Relaxed structures from a DFT study of these cases:
- interstitial Cl in Os2Al3 (I4/mmm)
- Cl on Al's site in Os2Al3 (I4/mmm)
- off-center Cl on Os's site in Os2Al3 (I4/mmm)

They can include metastable forms and reference structures, such as a clean host or a free molecule. Learned potentials proposed many of the starting structures, and made any amorphous part.

A periodic cell (Al147ClOs98), relaxed in r2SCAN:
246
Lattice="0 0 -14.1799 10.8683 -10.8683 7.09 -10.8683 -10.8683 -7.09" pbc="T T T"
Os -9.277 -12.457 -19.709
Os -9.277 -9.28 -19.709
Al -7.729 -13.999 -18.468
Al -7.731 -10.868 -18.467
Al -7.729 -7.738 -18.468
Al -10.78 -10.868 -18.424
Al -9.28 -12.439 -16.935
Al -6.192 -12.425 -16.946
Al -9.28 -9.298 -16.935
Al -6.192 -9.311 -16.946
Al -6.205 -6.204 -16.948
Os -7.747 -13.982 -15.682
Os -4.647 -13.982 -15.692
Os -10.859 -10.868 -15.708
Os -7.743 -10.868 -15.684
Os -4.645 -10.868 -15.687
Os -7.747 -7.755 -15.682
Os -4.647 -7.754 -15.692
Al -6.201 -15.531 -14.18
Al -3.1 -15.54 -14.18
Al -0.005 -15.54 -14.18
Al -9.308 -12.419 -14.18
Al -6.192 -12.426 -14.18
Al -3.099 -12.431 -14.18
Al -0.006 -12.431 -14.18
Al -9.308 -9.318 -14.18
Al -6.192 -9.311 -14.18
Al -3.099 -9.305 -14.18
Al -0.006 -9.305 -14.18
Al -6.201 -6.206 -14.18
Al -3.1 -6.197 -14.18
Al -0.005 -6.197 -14.18
Os -1.553 -17.11 -12.663
Os 1.564 -17.082 -12.661
Os -7.747 -13.982 -12.678
Os -4.647 -13.982 -12.668
Os -1.553 -13.99 -12.668
Os 1.542 -13.982 -12.668
Os -10.859 -10.868 -12.652
Os -7.743 -10.868 -12.675
Os -4.645 -10.868 -12.673
Os -1.553 -10.868 -12.676
Os 1.54 -10.868 -12.673
Os -7.747 -7.755 -12.678
Os -4.647 -7.754 -12.668
Os 1.542 -7.754 -12.668
Os -1.553 -7.747 -12.668
Os 1.564 -4.655 -12.661
Os -1.553 -4.626 -12.663
Os -1.553 -20.131 -12.539
Os -1.553 -1.606 -12.539
Al 0.036 -18.602 -11.355
Al -3.101 -15.54 -11.405
Al -0.004 -15.54 -11.405
Al 3.1 -15.533 -11.411
Al -9.28 -12.439 -11.425
Al -6.192 -12.425 -11.414
Al -3.098 -12.424 -11.407
Al -0.007 -12.424 -11.407
Al 3.086 -12.425 -11.414
Al -9.28 -9.298 -11.425
Al -6.192 -9.311 -11.414
Al -3.098 -9.313 -11.407
Al -0.007 -9.313 -11.407
Al 3.086 -9.311 -11.414
Al -6.205 -6.204 -11.411
Al -3.101 -6.197 -11.405
Al -0.004 -6.197 -11.405
Al 3.1 -6.204 -11.411
Al 0.036 -3.135 -11.355
Al -1.553 -20.17 -9.857
Al -1.553 -17.074 -9.85
Al -7.729 -13.999 -9.892
Al -4.646 -13.981 -9.873
Al -1.553 -13.977 -9.868
Al 1.54 -13.981 -9.873
Al 4.623 -13.999 -9.892
Al -10.78 -10.868 -9.935
Al -7.731 -10.868 -9.893
Al -4.647 -10.868 -9.872
Al -1.553 -10.868 -9.868
Al 1.542 -10.868 -9.872
Al 4.626 -10.868 -9.893
Al -4.646 -7.755 -9.873
Al -1.553 -7.759 -9.868
Al 1.54 -7.755 -9.873
Al -7.729 -7.738 -9.892
Al 4.623 -7.738 -9.892
Al -1.553 -4.663 -9.85
Al 4.663 -4.664 -9.858
Al -1.553 -1.567 -9.857
Al 1.565 -17.066 -9.848
Al -4.671 -4.671 -9.848
Al 1.565 -4.671 -9.848
Os -9.277 -12.457 -8.651
Os 6.172 -12.457 -8.651
Os -9.277 -9.28 -8.651
Os 6.172 -9.28 -8.651
Os 0.007 -18.626 -8.598
Os -6.207 -15.523 -8.596
Os -3.103 -15.524 -8.598
Os -0.002 -15.524 -8.598
Os 3.102 -15.523 -8.596
Os 6.199 -15.523 -8.609
Os -6.196 -12.429 -8.615
Os -3.102 -12.421 -8.605
Os -0.004 -12.421 -8.605
Os 3.091 -12.429 -8.615
Os -6.196 -9.307 -8.615
Os -3.102 -9.315 -8.605
Os -0.004 -9.315 -8.605
Os 3.091 -9.307 -8.615
Os -6.207 -6.214 -8.596
Os -3.103 -6.212 -8.598
Os -0.002 -6.212 -8.598
Os 3.102 -6.214 -8.596
Os 6.199 -6.213 -8.609
Os -3.112 -3.111 -8.598
Os 0.007 -3.111 -8.598
Al -4.659 -17.075 -7.09
Al -1.553 -17.077 -7.09
Al 1.554 -17.075 -7.09
Al -7.747 -13.975 -7.09
Al -4.649 -13.968 -7.09
Al -1.553 -13.969 -7.09
Al 1.544 -13.968 -7.09
Al 4.642 -13.975 -7.09
Al 7.704 -13.995 -7.09
Al -10.238 -10.868 -7.09
Al -7.635 -10.868 -7.09
Al -4.648 -10.868 -7.09
Al -1.553 -10.868 -7.09
Al 1.543 -10.868 -7.09
Al 4.53 -10.868 -7.09
Al 7.132 -10.868 -7.09
Cl 9.316 -10.868 -7.09
Al -7.747 -7.762 -7.09
Al -4.649 -7.768 -7.09
Al -1.553 -7.768 -7.09
Al 1.544 -7.768 -7.09
Al 4.642 -7.762 -7.09
Al 7.704 -7.741 -7.09
Al -4.659 -4.662 -7.09
Al -1.553 -4.66 -7.09
Al 1.554 -4.662 -7.09
Os 0.007 -18.626 -5.582
Os -6.207 -15.523 -5.584
Os -3.103 -15.524 -5.582
Os -0.002 -15.524 -5.582
Os 3.102 -15.523 -5.584
Os 6.199 -15.523 -5.571
Os -6.196 -12.429 -5.565
Os -3.102 -12.421 -5.575
Os -0.004 -12.421 -5.575
Os 3.091 -12.429 -5.565
Os -6.196 -9.307 -5.565
Os -3.102 -9.315 -5.575
Os -0.004 -9.315 -5.575
Os 3.091 -9.307 -5.565
Os -6.207 -6.214 -5.584
Os -3.103 -6.212 -5.582
Os -0.002 -6.212 -5.582
Os 3.102 -6.214 -5.584
Os 6.199 -6.213 -5.571
Os -3.112 -3.111 -5.582
Os 0.007 -3.111 -5.582
Os 6.172 -12.457 -5.529
Os 6.172 -9.28 -5.529
Al -1.553 -20.17 -4.323
Al -1.553 -17.074 -4.33
Al 1.565 -17.066 -4.332
Al -4.646 -13.981 -4.307
Al -1.553 -13.977 -4.312
Al 1.54 -13.981 -4.307
Al 4.623 -13.999 -4.288
Al 7.727 -14.003 -4.265
Al -4.647 -10.868 -4.307
Al -1.553 -10.868 -4.312
Al 1.542 -10.868 -4.307
Al 4.626 -10.868 -4.287
Al -4.646 -7.755 -4.307
Al -1.553 -7.759 -4.312
Al 1.54 -7.755 -4.307
Al 4.623 -7.738 -4.288
Al 7.727 -7.733 -4.265
Al -4.671 -4.671 -4.332
Al -1.553 -4.663 -4.33
Al 1.565 -4.671 -4.332
Al 4.663 -4.664 -4.321
Al -1.553 -1.567 -4.323
Al 7.675 -10.868 -4.244
Al 0.036 -18.602 -2.825
Al -3.101 -15.54 -2.775
Al -0.004 -15.54 -2.775
Al 3.1 -15.533 -2.769
Al -3.098 -12.424 -2.773
Al -0.007 -12.424 -2.773
Al 3.086 -12.425 -2.766
Al 6.175 -12.439 -2.755
Al -3.098 -9.313 -2.773
Al -0.007 -9.313 -2.773
Al 3.086 -9.311 -2.766
Al 6.175 -9.298 -2.755
Al -3.101 -6.197 -2.775
Al -0.004 -6.197 -2.775
Al 3.1 -6.204 -2.769
Al 6.198 -6.197 -2.758
Al 0.036 -3.135 -2.825
Os -1.553 -20.131 -1.641
Os -1.553 -1.606 -1.641
Os -1.553 -17.11 -1.517
Os 1.564 -17.082 -1.519
Os -1.553 -13.99 -1.512
Os 1.542 -13.982 -1.512
Os 4.641 -13.982 -1.502
Os -1.553 -10.868 -1.504
Os 1.54 -10.868 -1.507
Os 4.637 -10.868 -1.505
Os 7.753 -10.868 -1.528
Os 1.542 -7.754 -1.512
Os 4.641 -7.755 -1.502
Os 7.756 -7.758 -1.508
Os -1.553 -7.747 -1.512
Os 1.564 -4.655 -1.519
Os -1.553 -4.626 -1.517
Al 0.06 -18.609 0
Al 3.096 -15.531 0
Al 3.087 -12.426 0
Al 6.203 -12.419 0
Al 9.316 -12.413 0
Al 3.087 -9.311 0
Al 6.203 -9.318 0
Al 9.316 -9.324 0
Al 3.096 -6.206 0
Al 0.06 -3.127 0
Os 4.641 -13.982 1.502
Os 4.637 -10.868 1.505
Os 7.753 -10.868 1.528
Os 4.641 -7.755 1.502
Os 7.756 -7.758 1.508
Al 6.175 -12.439 2.755
Al 6.175 -9.298 2.755
Al 6.198 -6.197 2.758
Al 7.675 -10.868 4.244
Al 7.727 -14.003 4.265
Al 7.727 -7.733 4.265

A periodic cell (Al146ClOs98), relaxed in r2SCAN:
245
Lattice="0 0 -14.1799 10.8683 -10.8683 7.09 -10.8683 -10.8683 -7.09" pbc="T T T"
Os -9.331 -9.34 -19.756
Al -7.754 -10.882 -18.482
Al -6.204 -12.428 -16.952
Al -9.315 -9.321 -16.955
Al -6.211 -9.315 -16.953
Al -6.209 -6.209 -16.95
Os -4.654 -17.078 -15.696
Os -4.656 -13.974 -15.69
Os -7.761 -10.871 -15.694
Os -4.658 -10.868 -15.692
Os -7.766 -7.765 -15.694
Os -4.658 -7.764 -15.691
Os -4.659 -4.659 -15.694
Al -3.108 -18.614 -14.18
Al -3.11 -15.521 -14.18
Al -6.208 -12.421 -14.18
Al -3.103 -12.42 -14.18
Al -9.322 -9.322 -14.18
Al -6.211 -9.316 -14.18
Al -3.105 -9.318 -14.18
Al -6.21 -6.212 -14.18
Al -3.104 -6.21 -14.18
Al -3.119 -3.117 -14.18
Os -4.654 -17.078 -12.664
Os -1.563 -17.065 -12.656
Os 1.563 -17.065 -12.656
Os -4.656 -13.974 -12.669
Os -1.553 -13.974 -12.665
Os 1.553 -13.974 -12.665
Os -7.761 -10.871 -12.666
Os -4.658 -10.868 -12.668
Os -1.552 -10.868 -12.666
Os 1.552 -10.868 -12.666
Os -7.766 -7.765 -12.666
Os -4.658 -7.764 -12.669
Os -1.553 -7.766 -12.668
Os 1.553 -7.766 -12.668
Os -4.659 -4.659 -12.666
Os -1.553 -4.663 -12.666
Os 1.553 -4.663 -12.666
Os -1.573 -1.576 -12.641
Os 1.573 -1.576 -12.641
Al -3.105 -18.618 -11.387
Al 0 -18.596 -11.383
Al 3.105 -18.618 -11.387
Al -3.113 -15.516 -11.396
Al 0 -15.519 -11.393
Al 3.113 -15.516 -11.396
Al -6.204 -12.428 -11.408
Al -3.105 -12.419 -11.404
Al 0 -12.42 -11.402
Al 3.105 -12.419 -11.404
Al -9.315 -9.321 -11.404
Al -6.211 -9.315 -11.407
Al -3.107 -9.316 -11.404
Al 0 -9.316 -11.403
Al 3.107 -9.316 -11.404
Al -6.209 -6.209 -11.409
Al -3.105 -6.213 -11.404
Al 0 -6.213 -11.404
Al 3.105 -6.213 -11.404
Al -3.108 -3.109 -11.405
Al 0 -3.121 -11.397
Al 3.108 -3.109 -11.405
Al 0 -0.074 -11.353
Al -1.559 -17.066 -9.859
Al 1.559 -17.066 -9.859
Al -4.654 -13.974 -9.867
Al -1.554 -13.969 -9.862
Al 1.554 -13.969 -9.862
Al 4.654 -13.974 -9.867
Al -7.754 -10.882 -9.878
Al -4.662 -10.865 -9.868
Al -1.554 -10.866 -9.866
Al 1.554 -10.866 -9.866
Al 4.662 -10.865 -9.868
Al -4.662 -7.763 -9.867
Al -1.554 -7.766 -9.865
Al 1.554 -7.766 -9.865
Al 4.662 -7.763 -9.867
Al -4.659 -4.659 -9.868
Al -1.556 -4.663 -9.865
Al 1.556 -4.663 -9.865
Al 4.659 -4.659 -9.868
Al -1.571 -1.577 -9.858
Al 1.571 -1.577 -9.858
Os 0 -18.633 -8.613
Os -3.107 -15.523 -8.598
Os 0 -15.522 -8.6
Os 3.107 -15.523 -8.598
Os -6.196 -12.427 -8.607
Os -3.105 -12.417 -8.602
Os 0 -12.417 -8.603
Os 3.105 -12.417 -8.602
Os 6.196 -12.427 -8.607
Os -9.331 -9.34 -8.604
Os -6.233 -9.313 -8.609
Os -3.115 -9.315 -8.602
Os 0 -9.316 -8.6
Os 3.115 -9.315 -8.602
Os 6.233 -9.313 -8.609
Os -3.109 -6.214 -8.603
Os 0 -6.215 -8.602
Os 3.109 -6.214 -8.603
Os -3.112 -3.114 -8.596
Os 0 -3.115 -8.598
Os 3.112 -3.114 -8.596
Os 0 -0.012 -8.616
Al -1.551 -17.08 -7.09
Al 1.551 -17.08 -7.09
Al -4.657 -13.973 -7.09
Al -1.552 -13.968 -7.09
Al 1.552 -13.968 -7.09
Al 4.657 -13.973 -7.09
Al -7.725 -10.916 -7.09
Al -4.665 -10.865 -7.09
Al -1.555 -10.866 -7.09
Al 1.555 -10.866 -7.09
Al 4.665 -10.865 -7.09
Al 7.725 -10.916 -7.09
Al -4.664 -7.766 -7.09
Al -1.556 -7.765 -7.09
Al 1.556 -7.765 -7.09
Al 4.664 -7.766 -7.09
Al -4.663 -4.666 -7.09
Al -1.555 -4.666 -7.09
Al 1.555 -4.666 -7.09
Al 4.663 -4.666 -7.09
Al -1.553 -1.557 -7.09
Al 1.553 -1.557 -7.09
Os 0 -18.633 -5.566
Os -3.107 -15.523 -5.582
Os 0 -15.522 -5.58
Os 3.107 -15.523 -5.582
Os -6.196 -12.427 -5.573
Os -3.105 -12.417 -5.578
Os 0 -12.417 -5.577
Os 3.105 -12.417 -5.578
Os 6.196 -12.427 -5.573
Os -6.233 -9.313 -5.571
Os -3.115 -9.315 -5.578
Os 0 -9.316 -5.58
Os 3.115 -9.315 -5.578
Os 6.233 -9.313 -5.571
Os 9.331 -9.34 -5.576
Os -3.109 -6.214 -5.577
Os 0 -6.215 -5.578
Os 3.109 -6.214 -5.577
Os -3.112 -3.114 -5.584
Os 0 -3.115 -5.582
Os 3.112 -3.114 -5.584
Os 0 -0.012 -5.564
Al -1.559 -17.066 -4.321
Al 1.559 -17.066 -4.321
Al -4.654 -13.974 -4.313
Al -1.554 -13.969 -4.318
Al 1.554 -13.969 -4.318
Al 4.654 -13.974 -4.313
Al -4.662 -10.865 -4.312
Al -1.554 -10.866 -4.314
Al 1.554 -10.866 -4.314
Al 4.662 -10.865 -4.312
Al 7.754 -10.882 -4.302
Al -4.662 -7.763 -4.313
Al -1.554 -7.766 -4.315
Al 1.554 -7.766 -4.315
Al 4.662 -7.763 -4.313
Al -4.659 -4.659 -4.312
Al -1.556 -4.663 -4.315
Al 1.556 -4.663 -4.315
Al 4.659 -4.659 -4.312
Al -1.571 -1.577 -4.322
Al 1.571 -1.577 -4.322
Al -3.105 -18.618 -2.793
Al 0 -18.596 -2.797
Al 3.105 -18.618 -2.793
Al -3.113 -15.516 -2.784
Al 0 -15.519 -2.787
Al 3.113 -15.516 -2.784
Al -3.105 -12.419 -2.776
Al 0 -12.42 -2.778
Al 3.105 -12.419 -2.776
Al 6.204 -12.428 -2.772
Al -3.107 -9.316 -2.776
Al 0 -9.316 -2.777
Al 3.107 -9.316 -2.776
Al 6.211 -9.315 -2.773
Al 9.315 -9.321 -2.776
Al -3.105 -6.213 -2.776
Al 0 -6.213 -2.776
Al 3.105 -6.213 -2.776
Al 6.209 -6.209 -2.77
Al -3.108 -3.109 -2.775
Al 0 -3.121 -2.782
Al 3.108 -3.109 -2.775
Al 0 -0.074 -2.827
Os -1.563 -17.065 -1.524
Os 1.563 -17.065 -1.524
Os 4.654 -17.078 -1.516
Os -1.553 -13.974 -1.515
Os 1.553 -13.974 -1.515
Os 4.656 -13.974 -1.511
Os -1.552 -10.868 -1.513
Os 1.552 -10.868 -1.513
Os 4.658 -10.868 -1.512
Os 7.761 -10.871 -1.514
Os -1.553 -7.766 -1.512
Os 1.553 -7.766 -1.512
Os 4.658 -7.764 -1.511
Os 7.766 -7.765 -1.514
Os -1.553 -4.663 -1.514
Os 1.553 -4.663 -1.514
Os 4.659 -4.659 -1.514
Os -1.573 -1.576 -1.539
Os 1.573 -1.576 -1.539
Cl 0 -21.116 0
Al 3.108 -18.614 0
Al 0 -18.419 0
Al 0 -15.51 0
Al 3.11 -15.521 0
Al 0 -12.42 0
Al 3.103 -12.42 0
Al 6.208 -12.421 0
Al 0 -9.318 0
Al 3.105 -9.318 0
Al 6.211 -9.316 0
Al 9.322 -9.322 0
Al 0 -6.208 0
Al 3.104 -6.21 0
Al 6.21 -6.212 0
Al 0 -3.082 0
Al 3.119 -3.117 0
Os 4.654 -17.078 1.516
Os 4.656 -13.974 1.511
Os 4.658 -10.868 1.512
Os 7.761 -10.871 1.514
Os 4.658 -7.764 1.511
Os 7.766 -7.765 1.514
Os 4.659 -4.659 1.514
Al 6.204 -12.428 2.772
Al 6.211 -9.315 2.773
Al 9.315 -9.321 2.776
Al 6.209 -6.209 2.77
Al 7.754 -10.882 4.302
Os 9.331 -9.34 5.576

A periodic cell (Al146ClOs98), relaxed in r2SCAN:
245
Lattice="0 0 -14.1799 10.8683 -10.8683 7.09 -10.8683 -10.8683 -7.09" pbc="T T T"
Al -10.844 -10.844 -21.245
Os -9.307 -12.421 -19.752
Os -9.308 -9.308 -19.75
Al -7.757 -13.976 -18.492
Al -10.864 -10.864 -18.487
Al -7.757 -10.866 -18.492
Al -7.755 -7.755 -18.494
Al -9.308 -12.421 -16.964
Al -6.208 -12.421 -16.958
Al -9.305 -9.305 -16.964
Al -6.208 -9.313 -16.957
Al -6.209 -6.209 -16.957
Os -4.658 -13.974 -15.695
Os -10.862 -10.862 -15.7
Os -7.761 -10.865 -15.694
Os -4.658 -10.867 -15.695
Os -7.758 -7.758 -15.693
Os -4.659 -7.763 -15.689
Os -4.66 -4.66 -15.69
Al -0.002 -18.64 -14.176
Al -3.108 -15.522 -14.179
Al -9.302 -12.421 -14.197
Al -6.215 -12.421 -14.183
Al -3.107 -12.421 -14.181
Al -9.314 -9.314 -14.192
Al -6.211 -9.317 -14.182
Al -3.108 -9.32 -14.179
Al -6.212 -6.212 -14.177
Al -3.104 -6.202 -14.176
Al -0.002 -6.202 -14.176
Al -3.13 -3.13 -14.155
Al 0.024 -3.13 -14.155
Os -1.553 -20.175 -12.662
Os -1.553 -17.075 -12.67
Os 1.554 -17.076 -12.669
Os -4.668 -13.971 -12.667
Os -1.553 -13.971 -12.667
Os 1.563 -13.971 -12.667
Os -7.783 -10.864 -12.671
Os -4.668 -10.871 -12.667
Os -1.553 -10.871 -12.667
Os 1.563 -10.871 -12.667
Os -7.77 -7.77 -12.668
Os -4.66 -7.766 -12.669
Os -1.553 -7.767 -12.67
Os 1.554 -7.766 -12.669
Os -4.665 -4.665 -12.66
Os -1.553 -4.667 -12.662
Os 1.56 -4.665 -12.66
Os -1.553 -1.553 -12.648
Al -3.107 -18.625 -11.402
Al 0.002 -18.625 -11.402
Al -3.107 -15.524 -11.405
Al 0.002 -15.524 -11.405
Al 3.107 -15.527 -11.407
Al -9.259 -12.421 -11.371
Al -6.222 -12.421 -11.405
Al -3.108 -12.421 -11.404
Al 0.003 -12.421 -11.404
Al 3.117 -12.421 -11.405
Al -9.324 -9.324 -11.397
Al -6.212 -9.315 -11.407
Al -3.107 -9.318 -11.405
Al 0.002 -9.318 -11.405
Al 3.107 -9.315 -11.407
Al -6.219 -6.219 -11.404
Al -3.107 -6.216 -11.402
Al 0.002 -6.216 -11.402
Al 3.114 -6.219 -11.404
Al -3.11 -3.11 -11.397
Al 0.004 -3.11 -11.397
Al -1.553 -20.176 -9.874
Al -1.553 -17.077 -9.868
Al 1.555 -17.076 -9.868
Al -4.662 -13.972 -9.866
Al -1.553 -13.972 -9.868
Al 1.556 -13.972 -9.866
Al 4.651 -13.985 -9.853
Al -7.756 -10.857 -9.853
Al -4.662 -10.87 -9.866
Al -1.553 -10.87 -9.868
Al 1.556 -10.87 -9.866
Al 4.651 -10.857 -9.853
Al -7.765 -7.765 -9.867
Al -4.66 -7.765 -9.868
Al -1.553 -7.765 -9.868
Al 1.555 -7.765 -9.868
Al 4.66 -7.765 -9.867
Al -4.668 -4.668 -9.874
Al -1.553 -4.666 -9.874
Al 1.563 -4.668 -9.874
Al 4.66 -4.66 -9.868
Al -1.553 -1.553 -9.911
Os 0.003 -18.629 -8.604
Os -3.106 -15.526 -8.605
Os 0.001 -15.526 -8.605
Os 3.105 -15.527 -8.599
Os -6.214 -12.421 -8.598
Os -3.107 -12.421 -8.603
Os 0.002 -12.421 -8.603
Os 3.109 -12.421 -8.598
Os 6.228 -12.421 -8.613
Os -9.314 -9.314 -8.6
Os -6.211 -9.315 -8.599
Os -3.106 -9.316 -8.605
Os 0.001 -9.316 -8.605
Os 3.105 -9.315 -8.599
Os 6.209 -9.314 -8.6
Os -6.216 -6.216 -8.603
Os -3.108 -6.212 -8.604
Os 0.003 -6.212 -8.604
Os 3.11 -6.216 -8.603
Os 6.209 -6.211 -8.599
Os -3.112 -3.112 -8.61
Os 0.007 -3.112 -8.61
Os 3.107 -3.108 -8.604
Al -1.553 -1.553 -7.258
Al -1.553 -20.17 -7.107
Al -1.553 -17.083 -7.093
Al 1.551 -17.08 -7.092
Al -4.654 -13.976 -7.089
Al -1.553 -13.976 -7.091
Al 1.549 -13.976 -7.089
Al 4.666 -13.972 -7.086
Al -7.771 -10.87 -7.086
Al -4.654 -10.866 -7.089
Al -1.553 -10.866 -7.091
Al 1.549 -10.866 -7.089
Al 4.666 -10.87 -7.086
Al 7.739 -10.844 -7.065
Al -7.762 -7.762 -7.087
Al -4.657 -7.762 -7.092
Al -1.553 -7.759 -7.093
Al 1.551 -7.762 -7.092
Al 4.657 -7.762 -7.087
Al 7.765 -7.771 -7.086
Al -4.66 -4.66 -7.103
Al -1.553 -4.671 -7.107
Al 1.554 -4.66 -7.103
Al 4.657 -4.657 -7.092
Os 0.004 -18.652 -5.581
Os -3.103 -15.536 -5.577
Os -0.003 -15.536 -5.577
Os 3.102 -15.528 -5.579
Os -6.207 -12.421 -5.58
Os -3.103 -12.421 -5.577
Os -0.002 -12.421 -5.577
Os 3.101 -12.421 -5.58
Os 6.202 -12.421 -5.572
Os -6.207 -9.314 -5.579
Os -3.103 -9.306 -5.577
Os -0.003 -9.306 -5.577
Os 3.102 -9.314 -5.579
Os 6.203 -9.308 -5.57
Os -6.203 -6.203 -5.578
Os -3.11 -6.19 -5.581
Os 0.004 -6.19 -5.581
Os 3.098 -6.203 -5.578
Os 6.209 -6.207 -5.579
Os 3.085 -3.11 -5.581
Os -3.058 -3.058 -5.544
Os -0.047 -3.058 -5.544
Os -0.047 -0.047 -5.544
Cl -1.553 -1.553 -4.557
Al -1.553 -20.127 -4.281
Al -1.553 -17.09 -4.315
Al 1.553 -17.081 -4.317
Al -4.655 -13.975 -4.315
Al -1.553 -13.977 -4.314
Al 1.55 -13.975 -4.315
Al 4.652 -13.976 -4.312
Al -4.655 -10.867 -4.315
Al -1.553 -10.865 -4.314
Al 1.55 -10.867 -4.315
Al 4.652 -10.866 -4.312
Al 7.759 -10.864 -4.307
Al -4.659 -7.761 -4.317
Al -1.553 -7.752 -4.315
Al 1.553 -7.761 -4.317
Al 4.649 -7.755 -4.314
Al -1.553 -4.714 -4.281
Al 4.656 -4.659 -4.317
Al -4.65 -4.65 -4.307
Al 1.545 -4.65 -4.307
Al 0.012 -18.625 -2.763
Al -3.104 -15.53 -2.776
Al -0.001 -15.53 -2.776
Al 3.103 -15.529 -2.778
Al -3.104 -12.421 -2.778
Al -0.001 -12.421 -2.778
Al 3.103 -12.421 -2.778
Al 6.202 -12.421 -2.784
Al -3.104 -9.312 -2.776
Al -0.001 -9.312 -2.776
Al 3.103 -9.313 -2.778
Al 6.2 -9.305 -2.784
Al -3.117 -6.217 -2.763
Al 0.012 -6.217 -2.763
Al 3.103 -6.209 -2.777
Al 6.208 -6.208 -2.778
Al 3.112 -3.117 -2.763
Al -3.098 -3.098 -2.748
Al -0.007 -3.098 -2.748
Al -0.007 -0.007 -2.748
Os -1.553 -17.083 -1.508
Os 1.554 -17.079 -1.509
Os -1.553 -13.975 -1.513
Os 1.553 -13.974 -1.515
Os 4.656 -13.976 -1.514
Os -1.553 -10.867 -1.513
Os 1.553 -10.867 -1.515
Os 4.656 -10.865 -1.514
Os 7.756 -10.862 -1.52
Os -1.553 -7.759 -1.508
Os 1.554 -7.763 -1.509
Os 4.653 -7.758 -1.513
Os 7.76 -7.761 -1.514
Os 1.554 -4.66 -1.511
Os 4.658 -4.659 -1.509
Os -1.553 -4.64 -1.523
Os 1.535 -1.553 -1.523
Os -1.553 -1.553 -1.364
Al 0.002 -15.522 0.001
Al 3.106 -15.525 -0.002
Al 0.002 -12.421 -0.001
Al 3.109 -12.421 -0.003
Al 6.197 -12.421 -0.017
Al 0.002 -9.32 0.001
Al 3.106 -9.317 -0.002
Al 6.209 -9.314 -0.013
Al 3.107 -6.212 0.003
Al 6.212 -6.211 -0.002
Al 3.097 -3.104 0.004
Os 4.678 -13.978 1.509
Os 4.678 -10.864 1.509
Os 7.81 -10.915 1.546
Os 4.665 -7.77 1.512
Os 7.759 -7.783 1.509
Os 4.661 -4.66 1.511
Al 6.154 -12.421 2.809
Al 6.218 -9.324 2.783
Al 6.21 -6.212 2.773
Al 7.77 -10.876 4.342
Al 7.751 -7.756 4.327
Os 9.316 -9.333 5.567
